Relaxed structures: I4/mcm Fe2B(001) on Pm-3m HoTl(100)

1 cell of Fe2B(001) on 2 of HoTl(100), with [100] along [011]; the film is strained by +3.9% and +3.9% in the plane and −4.2% along its normal. The learned potential PET-MAD placed the film on the substrate, for up to three pairs of terminations. DFT then relaxed up to 6 Å on each side of the interface, with the rest of the substrate held and the rest of the film rigid, and the same atoms of each slab alone.

The interface (12 B, 24 Fe, 8 Ho and 8 Tl atoms), relaxed in r2SCAN+rVV10:
52
Lattice="3.7311 3.7311 0 -3.7311 3.7311 0 0 0 40.32" pbc="T T F"
Tl -1.864 5.593 7.253
Tl 1.867 5.593 7.253
Ho -3.73 3.731 8.986
Ho 0.001 3.731 8.986
Tl -1.859 1.87 10.838
Tl -1.859 5.601 10.838
Ho 0 0 12.781
Ho 0 3.731 12.781
Tl -1.866 1.866 14.646
Tl 1.866 1.866 14.646
Ho -0.001 0.001 16.635
Ho -0.001 3.733 16.635
Tl -1.867 1.868 18.512
Tl 1.864 1.868 18.512
Ho -0.002 0.003 20.538
Ho -0.001 3.735 20.538
B -1.868 1.87 21.921
B 1.864 1.87 21.921
Fe -0.002 2.369 22.862
Fe -2.366 3.736 22.862
Fe 2.363 3.736 22.862
Fe -0.002 5.102 22.862
B -1.868 1.87 23.904
B 1.864 1.871 23.904
Fe -0.002 1.234 24.929
Fe -1.231 3.736 24.929
Fe 1.227 3.736 24.929
Fe -0.002 6.238 24.929
B -1.867 1.871 25.947
B 1.864 1.871 25.947
Fe -0.002 2.49 26.978
Fe -2.487 3.736 26.978
Fe 2.483 3.736 26.978
Fe -0.002 4.983 26.978
B -1.867 1.871 27.99
B 1.864 1.871 27.99
Fe -0.002 1.252 29.002
Fe -1.248 3.736 29.002
Fe 1.244 3.736 29.002
Fe -0.002 6.221 29.002
B -1.867 1.871 30.013
B 1.864 1.871 30.013
Fe -0.002 2.49 31.025
Fe -2.487 3.736 31.025
Fe 2.483 3.736 31.025
Fe -0.002 4.983 31.025
B -1.867 1.871 32.037
B 1.864 1.871 32.037
Fe -0.002 1.252 33.049
Fe -1.248 3.736 33.049
Fe 1.244 3.736 33.049
Fe -0.002 6.221 33.049

The strained slab of I4/mcm Fe2B(001) alone (12 B and 24 Fe atoms), relaxed in r2SCAN+rVV10:
36
Lattice="3.7311 3.7311 0 -3.7311 3.7311 0 0 0 25.6" pbc="T T F"
B -1.869 1.875 7.539
B 1.862 1.875 7.539
Fe -0.004 2.468 8.155
Fe -2.463 3.74 8.155
Fe 2.455 3.74 8.155
Fe -0.004 5.012 8.156
B -1.869 1.875 9.339
B 1.862 1.875 9.339
Fe -0.004 1.246 10.25
Fe -1.24 3.741 10.25
Fe 1.233 3.741 10.25
Fe -0.004 6.235 10.25
B -1.869 1.875 11.266
B 1.862 1.875 11.266
Fe -0.004 2.494 12.294
Fe -2.488 3.741 12.294
Fe 2.481 3.741 12.294
Fe -0.004 4.987 12.294
B -1.869 1.875 13.306
B 1.862 1.875 13.306
Fe -0.004 1.256 14.318
Fe -1.25 3.741 14.318
Fe 1.243 3.741 14.318
Fe -0.004 6.225 14.318
B -1.869 1.875 15.329
B 1.862 1.875 15.329
Fe -0.004 2.494 16.341
Fe -2.488 3.741 16.341
Fe 2.481 3.741 16.341
Fe -0.004 4.987 16.341
B -1.869 1.875 17.353
B 1.862 1.875 17.353
Fe -0.004 1.256 18.364
Fe -1.25 3.741 18.364
Fe 1.243 3.741 18.364
Fe -0.004 6.225 18.364

The interface (12 B, 24 Fe, 8 Ho and 8 Tl atoms), relaxed in r2SCAN+rVV10:
52
Lattice="3.7311 3.7311 0 -3.7311 3.7311 0 0 0 40.32" pbc="T T F"
Tl -1.864 5.593 6.725
Tl 1.867 5.593 6.725
Ho -3.73 3.731 8.457
Ho 0.001 3.731 8.457
Tl -1.859 1.87 10.31
Tl -1.859 5.601 10.31
Ho 0 0 12.253
Ho 0 3.731 12.253
Tl -1.866 1.866 14.118
Tl 1.866 1.866 14.118
Ho -0.009 3.73 16.112
Ho 3.723 3.73 16.112
Tl 1.852 1.866 18.027
Tl 1.853 5.595 17.975
Ho -0.018 3.73 20.002
Ho 3.717 3.731 20.002
B 1.858 5.593 21.426
Fe 0.03 2.343 22.386
Fe 2.34 3.688 22.387
Fe -2.356 3.764 22.385
Fe -0.046 5.109 22.386
B 1.858 5.592 23.366
B 1.858 1.86 23.507
Fe -0.033 1.223 24.454
Fe -1.236 3.7 24.454
Fe 1.22 3.751 24.454
Fe 0.018 6.229 24.454
B 1.858 1.86 25.445
B 1.858 5.591 25.511
Fe -0.005 2.478 26.505
Fe -2.49 3.728 26.505
Fe 2.476 3.723 26.505
Fe -0.01 4.974 26.505
B 1.858 1.86 27.532
B 1.858 5.591 27.532
Fe -0.008 1.241 28.544
Fe -1.254 3.726 28.544
Fe 1.239 3.726 28.544
Fe -0.008 6.211 28.544
B 1.858 1.86 29.556
B 1.858 5.591 29.556
Fe -0.007 2.479 30.568
Fe -2.492 3.726 30.568
Fe 2.477 3.726 30.568
Fe -0.007 4.972 30.568
B 1.858 1.86 31.579
B 1.858 5.591 31.579
Fe -0.008 1.241 32.591
Fe -1.254 3.726 32.591
Fe 1.239 3.726 32.591
Fe -0.008 6.211 32.591
B 1.858 1.86 33.603

The strained slab of I4/mcm Fe2B(001) alone (12 B and 24 Fe atoms), relaxed in r2SCAN+rVV10:
36
Lattice="3.7311 3.7311 0 -3.7311 3.7311 0 0 0 25.6" pbc="T T F"
B 1.858 5.591 7.011
Fe -0.028 2.459 7.678
Fe -2.471 3.705 7.678
Fe 2.457 3.746 7.678
Fe 0.013 4.993 7.678
B 1.858 1.861 8.685
B 1.858 5.591 8.813
Fe 0.009 1.241 9.723
Fe -1.253 3.743 9.723
Fe 1.238 3.709 9.723
Fe -0.024 6.211 9.723
B 1.858 1.861 10.74
B 1.858 5.592 10.742
Fe -0.01 2.483 11.772
Fe -2.495 3.723 11.772
Fe 2.481 3.729 11.772
Fe -0.004 4.97 11.772
B 1.858 1.861 12.8
B 1.858 5.592 12.8
Fe -0.007 1.242 13.812
Fe -1.254 3.727 13.812
Fe 1.239 3.727 13.812
Fe -0.007 6.211 13.812
B 1.858 1.861 14.823
B 1.858 5.592 14.823
Fe -0.007 2.48 15.835
Fe -2.492 3.727 15.835
Fe 2.478 3.727 15.835
Fe -0.007 4.973 15.835
B 1.858 1.861 16.847
B 1.858 5.592 16.847
Fe -0.007 1.242 17.859
Fe -1.254 3.727 17.859
Fe 1.239 3.727 17.859
Fe -0.007 6.211 17.859
B 1.858 1.861 18.87

The interface (12 B, 24 Fe, 8 Ho and 8 Tl atoms), relaxed in r2SCAN+rVV10:
52
Lattice="3.7311 3.7311 0 -3.7311 3.7311 0 0 0 40.32" pbc="T T F"
Tl -1.864 5.593 6.815
Tl 1.867 5.593 6.815
Ho -3.73 3.731 8.548
Ho 0.001 3.731 8.548
Tl -1.859 1.87 10.4
Tl -1.859 5.601 10.4
Ho 0 0 12.343
Ho 0 3.731 12.343
Tl -1.866 1.866 14.209
Tl 1.866 1.866 14.209
Ho 0.001 3.729 16.123
Ho 0 7.46 16.123
Tl -1.865 5.592 17.976
Tl 1.866 5.593 17.976
Ho 0.001 3.726 19.96
Ho -0.001 7.456 19.961
Fe 0.704 1.859 22.006
Fe -1.866 3.02 22.005
Fe 1.865 4.429 22.008
Fe -0.705 5.59 22.006
B -0.001 3.724 22.875
B 0 7.455 22.873
Fe -0.605 1.858 23.965
Fe 1.865 3.119 23.965
Fe -1.866 4.327 23.965
Fe 0.604 5.589 23.965
B -0.001 3.723 24.976
B 0 7.454 24.976
Fe 0.627 1.858 26.017
Fe -1.866 3.096 26.017
Fe 1.865 4.351 26.017
Fe -0.628 5.589 26.017
B -0.001 3.723 27.044
B -0.001 7.454 27.044
Fe -0.62 1.858 28.055
Fe 1.865 3.104 28.055
Fe -1.866 4.342 28.055
Fe 0.619 5.589 28.055
B -0.001 3.723 29.067
B -0.001 7.454 29.067
Fe 0.619 1.858 30.079
Fe -1.866 3.104 30.079
Fe 1.865 4.342 30.079
Fe -0.62 5.589 30.079
B -0.001 3.723 31.09
B -0.001 7.454 31.09
Fe -0.62 1.858 32.102
Fe 1.865 3.104 32.102
Fe -1.866 4.342 32.102
Fe 0.619 5.589 32.102
B -0.001 3.723 33.114
B -0.001 7.454 33.114

The strained slab of I4/mcm Fe2B(001) alone (12 B and 24 Fe atoms), relaxed in r2SCAN+rVV10:
36
Lattice="3.7311 3.7311 0 -3.7311 3.7311 0 0 0 25.6" pbc="T T F"
Fe 0.598 1.837 7.187
Fe -1.864 3.105 7.187
Fe 1.867 4.299 7.187
Fe -0.595 5.568 7.187
B 0.002 3.702 8.21
B 0.002 7.433 8.21
Fe -0.614 1.837 9.22
Fe 1.867 3.087 9.22
Fe -1.864 4.318 9.22
Fe 0.617 5.568 9.22
B 0.002 3.702 10.229
B 0.002 7.433 10.229
Fe 0.622 1.837 11.269
Fe -1.864 3.082 11.269
Fe 1.867 4.322 11.269
Fe -0.619 5.568 11.269
B 0.002 3.702 12.294
B 0.002 7.433 12.294
Fe -0.618 1.837 13.306
Fe 1.867 3.083 13.306
Fe -1.864 4.321 13.306
Fe 0.621 5.568 13.306
B 0.002 3.702 14.318
B 0.002 7.433 14.318
Fe 0.621 1.837 15.329
Fe -1.864 3.083 15.329
Fe 1.867 4.321 15.329
Fe -0.618 5.568 15.329
B 0.002 3.702 16.341
B 0.002 7.433 16.341
Fe -0.618 1.837 17.353
Fe 1.867 3.083 17.353
Fe -1.864 4.321 17.353
Fe 0.621 5.568 17.353
B 0.002 3.702 18.364
B 0.002 7.433 18.364
